Relaxed structures from a DFT study of these cases:
- an O vacancy with added H near the interface of amorphous HfO2 on amorphous InGa3Zn2O8
- an O vacancy near the interface of amorphous HfO2 on amorphous InGa3Zn2O8

They can include metastable forms and reference structures, such as a clean host or a free molecule. Learned potentials proposed many of the starting structures, and made any amorphous part.

A periodic cell (Ga30HHf40In10O159Zn20, charge +3), relaxed in HSE06:
260
Lattice="11 0 0 0 11 0 0 0 25.96" pbc="T T T"
O 6.337 8.422 0.026
Ga 0.877 4.96 0.16
O 0.414 1.285 0.388
Zn 4.227 2.502 0.478
Ga 1.72 9.43 0.578
O 0.743 7.89 0.675
O 3.663 9.51 0.706
O 10.187 5.903 1.015
O 4.295 6.511 1.024
In 9.635 2.437 1.111
Zn 6.839 1.015 1.429
O 7.567 10.168 1.369
O 7.065 5.798 1.747
O 1.764 5.407 1.753
Zn 7.029 7.885 1.757
O 5.691 2.576 1.88
In 9.608 9.969 1.887
O 0.937 10.336 1.996
O 2.967 1.982 2.062
Ga 1.219 1.258 2.162
Ga 0.52 6.765 2.239
O 8.978 7.903 2.281
Ga 4.491 9.697 2.337
O 0.44 2.99 2.45
O 8.687 3.708 2.516
Ga 8.858 5.588 2.461
O 9.416 0.935 2.665
Zn 2.461 3.772 2.675
Zn 6.013 4.375 2.695
In 3.436 6.628 2.82
O 5.598 0.091 2.915
O 1.736 7.903 3.059
O 5.158 8.112 3.062
Zn 4.503 1.842 3.296
O 4.153 4.664 3.462
O 10.582 5.809 3.575
O 3.231 10.059 3.656
Ga 1.301 9.595 3.819
Ga 0.097 4.065 3.923
O 10.312 9.603 4.012
O 1.166 0.715 4.144
Zn 8.219 2.756 4.135
O 8.143 6.103 4.207
H 3.521 10.771 4.231
Ga 6.766 10.72 4.298
In 9.142 7.901 4.47
O 7.237 8.986 4.622
In 10.105 0.668 4.693
O 6.598 3.68 4.72
O 1.798 3.9 4.666
Ga 5.679 8.006 4.826
O 3.108 6.543 4.965
O 7.985 0.908 5.07
O 3.896 2.034 5.077
O 10.043 3.024 5.068
Ga 3.347 4.746 5.251
Ga 7.232 5.224 5.495
O 1.525 9.127 5.619
O 5.873 6.431 5.671
O 5.7 0.04 5.772
In 2.073 1.477 5.881
Zn 5.271 2.893 6.107
Ga 2.656 7.829 6.136
O 4.493 8.54 6.285
O 9.687 7.879 6.461
O 10.835 0.322 6.645
Ga 10.513 3.434 6.848
Zn 10.99 9.287 6.801
Ga 7.118 0.577 6.93
O 4.176 4.398 6.862
Ga 4.625 10.232 7.039
O 1.187 2.741 7.231
O 7.977 5.097 7.174
O 10.598 5.197 7.234
O 3 0.03 7.282
Zn 5.629 7.075 7.438
O 6.422 2.196 7.474
Ga 9.155 6.544 7.609
O 9.31 2.421 7.78
O 2.043 7.363 7.781
O 8.425 10.605 7.802
Ga 9.895 0.687 8.233
O 7.395 7.524 8.241
O 5.971 10.451 8.27
Zn 0.916 5.856 8.386
In 7.743 3.521 8.652
O 0.455 9.717 8.701
Ga 4.213 4.59 8.815
Ga 2.216 10.318 8.829
O 4.553 6.576 8.927
Ga 7.527 9.284 8.882
Zn 1.768 2.578 9.002
Zn 5.452 1.555 9.162
O 3.793 2.792 9.162
O 10.205 6.834 9.244
O 3.547 9.166 9.447
O 6.057 4.561 9.511
Ga 2.877 7.352 9.476
O 2.397 5.391 9.627
O 1.958 0.728 9.931
O 9.886 0.885 10.079
O 7.178 1.977 10.062
Ga 10.769 8.64 10.065
In 6.342 6.565 10.206
O 8.974 9.205 10.177
O 6.421 8.838 10.433
O 8.863 4.128 10.466
O 1.415 7.808 10.643
O 4.82 0.598 10.689
O 1.097 3.077 10.722
Ga 9.553 5.834 10.726
Ga 4.827 9.795 10.737
Ga 8.295 0.877 11.043
Zn 0.506 0.396 11.13
In 3.324 1.917 11.197
O 8.127 6.811 11.218
Ga 1.839 4.694 11.414
Zn 7.24 3.436 11.517
O 3.554 3.946 11.679
O 0.007 5.296 11.695
Ga 7.957 8.745 11.734
O 5.099 6.621 11.867
O 0.124 9.552 11.894
In 10.265 3.117 12.037
O 7.729 10.615 12.25
O 4.492 9.268 12.418
O 8.325 2.062 12.514
Ga 4.711 5.007 12.538
Ga 1.151 7.986 12.535
O 10.954 1.251 12.791
O 2.767 0.89 12.89
O 6.247 4.094 12.931
O 2.153 6.287 12.884
Zn 5.705 7.968 13.226
O 1.304 3.669 13.278
O 10.607 7.341 13.432
O 7.612 8.177 13.441
Zn 10.365 10.411 13.467
Zn 3.461 10.205 13.626
O 9.735 4.189 13.818
Hf 0.306 5.473 13.887
Hf 7.45 0.789 14.118
Hf 1.512 1.881 14.096
O 2.1 8.583 14.111
O 4.385 5.199 14.398
Zn 8.893 7.273 14.592
O 5.741 2.01 14.735
Hf 3.205 6.844 14.732
O 8.969 10.671 14.784
Hf 5.907 4.01 14.994
O 4.934 7.899 15.005
O 0.589 10.915 15.091
O 6.153 10.606 15.267
O 8.45 2.105 15.388
O 1.722 5.561 15.419
O 2.956 2.326 15.493
O 7.504 5.042 15.533
O 3.334 10.55 15.51
O 0.21 2.398 15.637
O 10.176 5.895 15.653
Hf 9.33 3.982 15.856
Hf 4.654 0.936 16.128
Hf 9.966 0.869 16.147
Hf 1.579 9.434 16.067
O 7.926 7.679 16.312
Hf 6.202 8.86 16.427
O 2.66 7.613 16.592
O 10.995 8.121 16.719
O 5.549 4.082 16.99
Hf 1.881 3.052 17.1
Hf 0.769 6.228 17.128
O 0.065 4.144 17.188
O 10.129 10.406 17.545
O 6.069 1.304 17.6
Hf 7.032 5.763 17.614
O 5.492 7.298 17.607
O 8.553 4.357 17.728
Hf 9.193 8.507 17.8
O 2.29 9.932 17.823
O 4.964 9.874 17.818
O 9.574 1.901 17.943
O 3.622 2.01 17.869
O 7.523 9.698 17.888
O 2.268 4.871 18.086
O 1.15 1.649 18.291
Hf 3.665 8.222 18.349
Hf 5.391 2.951 18.702
O 8.307 6.872 18.778
Hf 10.119 3.691 18.985
O 10.829 5.78 18.998
O 1.665 7.529 19.008
Hf 2.717 0.474 19.137
Hf 6.49 0.006 19.176
Hf 10.151 0.472 19.29
O 6.21 4.92 19.326
O 3.812 6.588 19.614
O 10.168 8.418 19.612
O 6.942 2.174 19.839
O 4.674 0.912 19.895
Hf 1.885 5.651 19.971
O 0.881 10.702 19.972
O 3.341 9.438 20.083
O 8.412 10.859 20.106
O 0.911 3.921 20.322
O 8.897 4.515 20.353
O 10.163 2.089 20.532
O 4.428 3.574 20.492
Hf 9.495 6.529 20.489
Hf 1.008 8.801 20.503
Hf 4.96 5.581 20.842
O 2.397 1.522 20.869
O 6.181 9.947 21.029
Hf 7.509 3.39 21.331
O 0.519 6.726 21.332
O 8.157 7.796 21.403
Hf 0.793 2.424 21.64
Hf 4.245 1.882 21.703
Hf 4.423 9.131 21.848
O 5.414 7.336 21.855
Hf 8.173 9.745 21.85
O 10.347 9.696 21.927
O 3.02 5.521 21.971
O 6.505 4.973 22.097
O 2.277 8.503 22.158
O 6.097 2.226 22.542
O 9.067 5.761 22.521
O 4.024 0.057 22.681
O 8.523 2.917 22.998
O 3.05 2.954 23.004
Hf 7.254 6.801 22.993
Hf 1.544 6.93 23.134
O 0.322 3.561 23.214
O 0.629 1.01 23.292
O 7.211 8.815 23.529
O 8.693 10.826 23.585
Hf 10.729 10.247 23.795
Hf 9.606 4.445 23.948
O 0.102 8.213 23.897
O 4.294 8.882 23.932
Hf 3.762 4.544 24.013
Hf 6.968 2.387 24.417
O 5.667 6.044 24.41
O 2.997 6.436 24.444
O 0.235 5.874 24.568
Hf 3.822 10.727 24.635
Hf 1.26 2.26 24.794
O 8.395 6.58 24.808
O 1.741 10.105 24.852
O 5.842 0.351 25.041
O 5.224 3.406 24.962
O 7.988 3.96 25.177
Hf 7.474 10.049 25.205
O 3.062 1.427 25.318
O 2.362 3.995 25.379
Hf 4.644 7.473 25.365
Hf 10.091 7.434 25.473
O 10.691 3.568 25.634
O 9.59 9.479 25.644
Zn 6.979 5.457 25.814
O 8.082 1.391 25.884

A periodic cell (Ga30HHf40In10O159Zn20, charge +3), relaxed in HSE06:
260
Lattice="11 0 0 0 11 0 0 0 25.96" pbc="T T T"
Ga 0.914 4.934 0.201
O 0.43 1.27 0.377
Ga 1.764 9.404 0.549
Zn 4.305 2.299 0.628
O 0.78 7.871 0.661
O 3.706 9.453 0.656
O 10.251 5.872 0.985
O 4.258 6.45 0.964
In 9.657 2.478 1.094
O 7.641 9.969 1.366
Zn 7.195 0.871 1.633
O 1.779 5.377 1.812
O 7.096 5.8 1.765
Zn 7.073 7.9 1.753
In 9.691 9.893 1.863
O 5.927 2.573 1.951
O 0.936 10.326 1.952
Ga 1.253 1.246 2.119
O 3.053 1.902 2.158
Ga 0.534 6.763 2.244
O 9.045 7.808 2.315
Ga 4.482 9.656 2.331
O 0.461 2.945 2.427
O 8.785 3.747 2.55
Ga 8.896 5.643 2.486
O 9.217 0.916 2.602
H 5.552 2.159 2.733
Zn 2.552 3.725 2.738
Zn 6.031 4.481 2.795
In 3.434 6.614 2.793
O 5.661 0.088 2.875
O 1.752 7.904 3.049
O 5.186 8.069 3.027
O 4.188 4.69 3.478
O 10.584 5.819 3.574
O 3.264 10.152 3.574
Zn 3.824 0.976 3.764
Ga 1.424 9.632 3.784
Ga 0.096 4.064 3.873
O 10.32 9.623 3.975
O 1.145 0.73 4.116
Zn 8.232 2.806 4.155
O 8.146 6.113 4.247
Ga 6.757 10.726 4.324
In 9.15 7.92 4.489
In 10.082 0.662 4.637
O 1.782 4.001 4.616
O 7.222 8.994 4.647
O 6.597 3.693 4.735
Ga 5.667 7.991 4.803
O 10.062 3.017 5.05
O 3.143 6.577 4.963
O 7.994 0.915 5.084
O 3.692 2.093 5.249
Ga 3.325 4.77 5.269
Ga 7.226 5.237 5.529
O 1.548 9.168 5.599
O 5.659 0.152 5.741
O 5.867 6.439 5.682
In 1.916 1.334 6.037
Zn 5.212 2.886 6.093
Ga 2.672 7.862 6.125
O 4.51 8.57 6.266
O 9.704 7.919 6.471
O 10.881 0.362 6.62
Ga 10.492 3.477 6.832
Zn 0.033 9.293 6.805
Ga 7.122 0.624 6.929
O 4.184 4.443 6.865
Ga 4.626 10.268 6.993
O 7.98 5.117 7.196
O 10.587 5.239 7.216
O 1.151 2.792 7.263
O 2.991 10.988 7.343
Zn 5.621 7.119 7.434
O 6.403 2.234 7.463
Ga 9.149 6.58 7.612
O 9.289 2.438 7.746
O 2.042 7.409 7.773
O 8.447 10.64 7.774
Ga 9.906 0.721 8.222
O 7.401 7.555 8.217
O 5.994 10.465 8.208
Zn 0.911 5.891 8.367
In 7.735 3.542 8.652
O 0.449 9.755 8.702
Ga 4.214 4.617 8.803
O 4.549 6.599 8.918
Ga 7.531 9.315 8.851
Ga 2.225 10.309 8.901
Zn 1.755 2.633 9.023
Zn 5.433 1.601 9.144
O 3.778 2.826 9.162
O 10.201 6.865 9.238
O 6.05 4.582 9.517
Ga 2.872 7.363 9.48
O 3.55 9.162 9.5
O 2.382 5.42 9.62
O 1.947 0.76 9.944
O 7.163 2 10.047
O 9.88 0.927 10.067
Ga 10.754 8.669 10.059
In 6.333 6.591 10.197
O 8.963 9.245 10.157
O 6.418 8.865 10.404
O 8.855 4.152 10.456
O 4.803 0.618 10.649
O 1.399 7.84 10.632
O 1.084 3.11 10.737
Ga 9.544 5.859 10.715
Ga 4.838 9.818 10.753
Ga 8.283 0.906 11.027
Zn 0.488 0.431 11.132
In 3.323 1.941 11.2
O 8.12 6.843 11.195
Ga 1.831 4.731 11.418
Zn 7.227 3.464 11.509
O 3.543 3.974 11.671
O 10.993 5.325 11.688
Ga 7.944 8.782 11.708
O 5.085 6.657 11.854
O 0.106 9.583 11.878
In 10.252 3.14 12.027
O 7.696 10.648 12.226
O 4.527 9.323 12.441
O 8.315 2.089 12.496
Ga 4.699 5.041 12.524
Ga 1.142 8.019 12.524
O 10.948 1.28 12.794
O 2.775 0.917 12.896
O 6.226 4.117 12.92
O 2.14 6.316 12.859
Zn 5.709 7.987 13.224
O 1.296 3.701 13.286
O 10.598 7.377 13.418
O 7.61 8.212 13.411
Zn 10.364 10.43 13.464
Zn 3.458 10.227 13.642
O 9.721 4.209 13.801
Hf 0.287 5.503 13.87
Hf 7.425 0.811 14.101
Hf 1.51 1.91 14.091
O 2.094 8.619 14.092
O 4.359 5.234 14.38
Zn 8.897 7.335 14.569
O 5.719 2.031 14.721
Hf 3.192 6.889 14.717
O 8.947 10.691 14.76
Hf 5.863 4.031 14.985
O 4.923 7.932 14.99
O 0.573 10.918 15.07
O 6.137 10.637 15.264
O 8.436 2.129 15.362
O 1.701 5.613 15.39
O 2.951 2.351 15.501
O 7.46 5.066 15.521
O 3.324 10.573 15.525
O 0.225 2.38 15.649
O 10.146 5.922 15.629
Hf 9.277 4.019 15.828
Hf 9.944 0.883 16.125
Hf 4.635 0.97 16.133
Hf 1.564 9.469 16.084
O 7.927 7.74 16.265
Hf 6.198 8.886 16.412
O 2.654 7.66 16.578
O 10.984 8.137 16.696
O 5.509 4.066 16.973
Hf 1.849 3.051 17.108
O 0.025 4.154 17.148
Hf 0.732 6.24 17.089
O 10.145 10.419 17.521
O 6.049 1.316 17.612
Hf 6.982 5.776 17.616
O 5.49 7.313 17.563
O 8.509 4.357 17.702
Hf 9.178 8.525 17.771
O 4.97 9.875 17.838
O 2.26 9.998 17.84
O 9.538 1.892 17.922
O 3.589 2.009 17.888
O 7.523 9.73 17.873
O 2.236 4.871 18.041
Hf 3.654 8.245 18.339
O 1.109 1.697 18.364
Hf 5.373 2.965 18.708
O 8.282 6.893 18.737
Hf 10.074 3.692 18.944
O 10.785 5.801 18.944
O 1.649 7.561 18.996
Hf 6.465 0.003 19.176
Hf 2.69 0.509 19.193
Hf 10.123 0.467 19.271
O 6.148 4.946 19.294
O 3.831 6.598 19.532
O 10.142 8.455 19.588
O 4.657 0.916 19.916
O 6.913 2.188 19.871
Hf 1.832 5.667 19.918
O 0.852 10.758 20.044
O 3.315 9.464 20.081
O 8.392 10.852 20.109
O 0.821 3.93 20.301
O 8.852 4.53 20.303
Hf 9.479 6.527 20.448
O 10.046 2.096 20.516
O 4.41 3.568 20.483
Hf 0.983 8.809 20.506
Hf 4.887 5.579 20.835
O 2.401 1.602 20.952
O 6.172 9.915 21.026
O 0.456 6.763 21.289
Hf 7.551 3.372 21.356
O 8.134 7.757 21.386
Hf 0.697 2.4 21.592
Hf 4.297 1.916 21.73
O 2.864 5.611 21.737
Hf 4.404 9.113 21.832
Hf 8.172 9.713 21.838
O 5.38 7.3 21.886
O 10.334 9.66 21.924
O 6.502 4.956 22.049
O 2.284 8.474 22.138
O 9.076 5.7 22.488
O 6.146 2.219 22.606
O 4.029 0.055 22.669
O 8.581 2.896 23.026
Hf 7.273 6.735 22.969
Hf 1.615 6.822 23.043
O 3.334 3.095 23.104
O 0.396 3.539 23.196
O 0.631 0.996 23.29
O 7.254 8.747 23.526
O 8.69 10.797 23.575
Hf 10.758 10.202 23.784
O 0.165 8.17 23.857
O 4.301 8.855 23.915
Hf 9.651 4.43 23.953
Hf 3.949 4.448 24.349
O 3.105 6.343 24.342
Hf 7.061 2.286 24.466
O 0.329 5.828 24.548
O 5.731 5.934 24.466
Hf 3.865 10.701 24.614
Hf 1.293 2.228 24.797
O 8.477 6.472 24.775
O 1.759 10.106 24.836
O 5.888 0.278 24.997
O 5.383 3.28 25.24
Hf 7.502 9.978 25.186
O 3.104 1.396 25.347
O 8.099 3.861 25.255
Hf 4.679 7.441 25.336
Hf 10.173 7.389 25.412
O 2.414 3.92 25.537
O 10.751 3.541 25.612
O 9.64 9.426 25.608
Zn 7.087 5.391 25.845
O 8.145 1.273 25.914
O 6.377 8.336 25.941

A periodic cell (Ga30HHf40In10O159Zn20, charge +1), relaxed in HSE06:
260
Lattice="11 0 0 0 11 0 0 0 25.96" pbc="T T T"
Ga 0.88 4.867 0.139
O 6.23 8.415 0.054
O 0.599 1.344 0.415
Ga 1.825 9.368 0.625
O 4.524 5.757 0.729
O 10.302 5.888 0.908
O 0.406 8.2 0.86
O 3.438 8.435 0.919
H 4.494 10.79 0.889
Zn 4.82 2.143 1.033
In 9.775 2.437 1.105
O 7.746 9.947 1.314
O 1.829 5.535 1.624
Zn 7.335 0.841 1.724
O 7.216 5.857 1.702
Zn 7.096 7.957 1.8
In 9.808 9.786 1.863
O 1.066 10.39 1.998
O 3.217 1.955 2.102
Zn 5.754 4.633 2.149
Ga 4.558 9.719 2.149
Ga 1.412 1.28 2.15
O 6.301 2.659 2.159
Ga 0.51 6.79 2.235
O 0.67 3.03 2.41
O 9.022 7.771 2.383
O 9.369 0.858 2.488
Ga 8.92 5.632 2.549
In 3.468 6.743 2.45
O 8.975 3.74 2.559
Zn 2.618 3.819 2.693
O 5.24 8.049 2.879
O 5.821 0.062 2.999
O 1.734 7.863 3.1
O 4.218 4.88 3.357
O 10.621 5.8 3.529
O 3.378 10.151 3.49
Zn 4.091 0.985 3.716
Zn 7.647 2.87 3.657
Ga 1.535 9.651 3.755
Ga 0.166 4.072 3.89
O 10.305 9.637 3.995
O 1.207 0.762 4.101
O 8.211 6.04 4.312
In 10.116 0.778 4.531
In 9.056 7.955 4.524
Ga 6.779 10.652 4.494
O 1.902 4.272 4.56
Ga 5.454 7.873 4.736
O 7.102 8.881 4.69
O 3.478 6.885 4.872
O 8.05 0.968 4.958
O 10.252 2.963 5.035
O 6.626 3.575 5.076
O 3.706 1.987 5.245
Ga 3.46 5.042 5.166
Ga 7.237 5.191 5.572
O 1.621 9.27 5.588
O 5.909 6.427 5.723
O 5.878 0.237 5.981
In 1.938 1.28 6.03
Ga 2.773 8.001 6.136
Zn 5.096 2.908 6.161
O 4.58 8.682 6.339
O 9.743 7.898 6.468
O 10.829 0.325 6.571
Zn 0.033 9.314 6.704
Ga 7.461 1.101 6.782
Ga 10.453 3.399 6.808
O 4.086 4.522 6.832
Ga 4.751 10.368 7.116
O 1.068 2.657 7.315
O 10.546 5.144 7.291
O 7.955 5.184 7.287
O 3.04 0.008 7.378
Zn 5.673 7.216 7.428
O 6.331 2.326 7.572
O 9.101 2.321 7.578
Ga 9.131 6.612 7.633
O 2.055 7.413 7.712
O 8.319 10.753 7.784
Ga 9.923 0.637 8.205
O 7.416 7.644 8.226
Zn 0.931 5.885 8.286
O 5.792 10.395 8.607
In 7.7 3.604 8.688
O 0.419 9.804 8.668
Ga 4.217 4.665 8.774
O 4.55 6.649 8.892
Ga 7.457 9.409 8.854
Ga 2.211 10.343 8.896
Zn 1.781 2.66 9.03
Zn 5.475 1.545 9.185
O 3.777 2.875 9.154
O 10.208 6.891 9.22
Ga 2.857 7.387 9.452
O 6.02 4.632 9.567
O 2.376 5.46 9.603
O 3.467 9.176 9.564
O 1.957 0.779 9.969
O 9.91 0.988 10.033
Ga 10.731 8.688 10.018
O 7.184 2.054 10.093
O 8.953 9.316 10.122
In 6.325 6.635 10.201
O 8.871 4.158 10.451
O 6.428 8.825 10.476
O 1.35 7.832 10.605
Ga 9.559 5.866 10.686
Ga 4.871 9.884 10.666
O 4.832 0.703 10.77
O 1.118 3.147 10.763
Ga 8.315 0.939 11.013
Zn 0.491 0.445 11.136
In 3.32 1.991 11.209
O 8.149 6.855 11.172
Ga 1.842 4.802 11.403
Zn 7.248 3.478 11.567
O 3.527 4.009 11.703
O 10.979 5.324 11.698
Ga 7.954 8.807 11.673
O 0.089 9.597 11.85
O 5.081 6.665 11.867
In 10.286 3.146 12.039
O 7.706 10.685 12.204
O 4.518 9.37 12.375
O 8.366 2.101 12.504
Ga 4.723 5.051 12.527
Ga 1.134 8.033 12.492
O 10.988 1.288 12.819
O 2.107 6.316 12.828
O 2.813 0.948 12.924
O 6.225 4.116 12.978
Zn 5.689 8.057 13.175
O 1.268 3.713 13.348
O 10.593 7.403 13.409
O 7.593 8.246 13.359
Zn 10.373 10.415 13.459
Zn 3.447 10.216 13.614
O 9.703 4.201 13.815
Hf 0.252 5.517 13.873
Hf 7.419 0.803 14.082
Hf 1.56 1.933 14.103
O 2.105 8.615 14.052
O 4.295 5.236 14.372
Zn 8.917 7.461 14.512
O 5.731 2.021 14.708
Hf 3.175 6.917 14.699
O 8.92 10.679 14.732
Hf 5.734 4.011 15.037
O 4.916 7.932 14.956
O 0.516 10.783 15.058
O 8.476 2.13 15.34
O 6.117 10.614 15.26
O 1.659 5.676 15.373
O 3.033 2.439 15.494
O 3.288 10.578 15.518
O 7.322 5.05 15.603
O 10.075 5.942 15.62
O 0.409 2.175 15.772
Hf 9.13 4.085 15.807
Hf 9.936 0.84 16.11
Hf 4.592 0.979 16.096
O 7.949 7.88 16.142
Hf 1.567 9.453 16.138
Hf 6.161 8.85 16.399
O 2.707 7.679 16.589
O 10.99 8.104 16.707
O 5.406 3.95 17.03
Hf 1.823 2.984 17.146
O 10.948 4.108 17.062
Hf 0.668 6.195 17.076
O 5.481 7.178 17.544
O 10.079 10.376 17.508
O 5.936 1.208 17.602
O 8.439 4.263 17.727
Hf 9.121 8.485 17.722
Hf 6.843 5.608 17.794
O 9.517 1.819 17.897
O 3.485 1.863 17.874
O 4.925 9.704 17.898
O 7.468 9.678 17.884
O 2.111 10.099 17.889
O 2.165 4.816 18.019
Hf 3.688 8.06 18.406
O 1.048 1.798 18.58
O 8.239 6.835 18.675
Hf 5.26 2.837 18.784
Hf 10.05 3.633 18.904
O 10.754 5.745 18.927
O 1.651 7.488 18.963
Hf 6.36 10.916 19.169
Hf 10.018 0.395 19.265
Hf 2.642 0.503 19.298
O 6.065 4.758 19.421
O 10.127 8.427 19.531
O 3.825 6.452 19.665
O 6.878 2.1 19.806
Hf 1.765 5.601 19.917
O 4.601 0.936 19.972
O 3.233 9.397 20.057
O 8.291 10.796 20.101
O 0.736 10.779 20.188
O 8.856 4.515 20.284
O 4.149 3.45 20.406
O 0.716 3.885 20.359
Hf 9.443 6.506 20.435
Hf 0.971 8.755 20.445
O 9.847 2.06 20.467
O 6.07 9.714 20.882
O 2.354 1.575 21.139
Hf 4.737 5.325 21.151
Hf 7.591 3.255 21.273
O 0.396 6.818 21.266
O 8.011 7.673 21.315
Hf 0.553 2.255 21.52
O 2.645 5.616 21.745
Hf 4.333 8.999 21.825
Hf 7.981 9.622 21.781
Hf 4.205 2.032 21.949
O 10.111 9.475 21.914
O 6.628 4.9 21.977
O 5.268 7.167 22.003
O 2.263 8.463 22.115
O 6.212 2.118 22.537
O 9.128 5.726 22.498
O 4.218 10.946 22.477
O 8.697 2.793 22.922
O 4.242 3.983 22.864
Hf 7.221 6.667 22.947
Hf 1.623 6.803 23.05
O 0.482 3.405 23.143
O 0.423 0.875 23.274
O 7.111 8.712 23.482
O 8.502 10.816 23.471
Hf 10.483 10.17 23.674
Hf 9.69 4.343 23.827
O 3.194 1.734 23.965
O 0.375 8.309 23.993
O 4.258 8.922 23.989
Hf 7.144 2.219 24.405
O 3.082 6.363 24.404
Hf 4.004 10.891 24.436
O 0.301 5.818 24.46
O 5.777 5.978 24.463
Hf 1.293 2.131 24.684
Hf 4.131 4.503 24.736
O 8.436 6.694 24.749
O 5.986 0.33 24.896
O 8.022 3.977 24.982
Hf 7.456 9.907 25.163
O 2.188 10.477 25.21
O 5.428 3.041 25.388
Hf 10.19 7.381 25.357
Hf 4.603 7.459 25.356
O 9.514 9.409 25.422
O 10.682 3.511 25.526
O 2.335 3.809 25.45
Zn 7.217 5.515 25.793
O 8.221 1.347 25.908
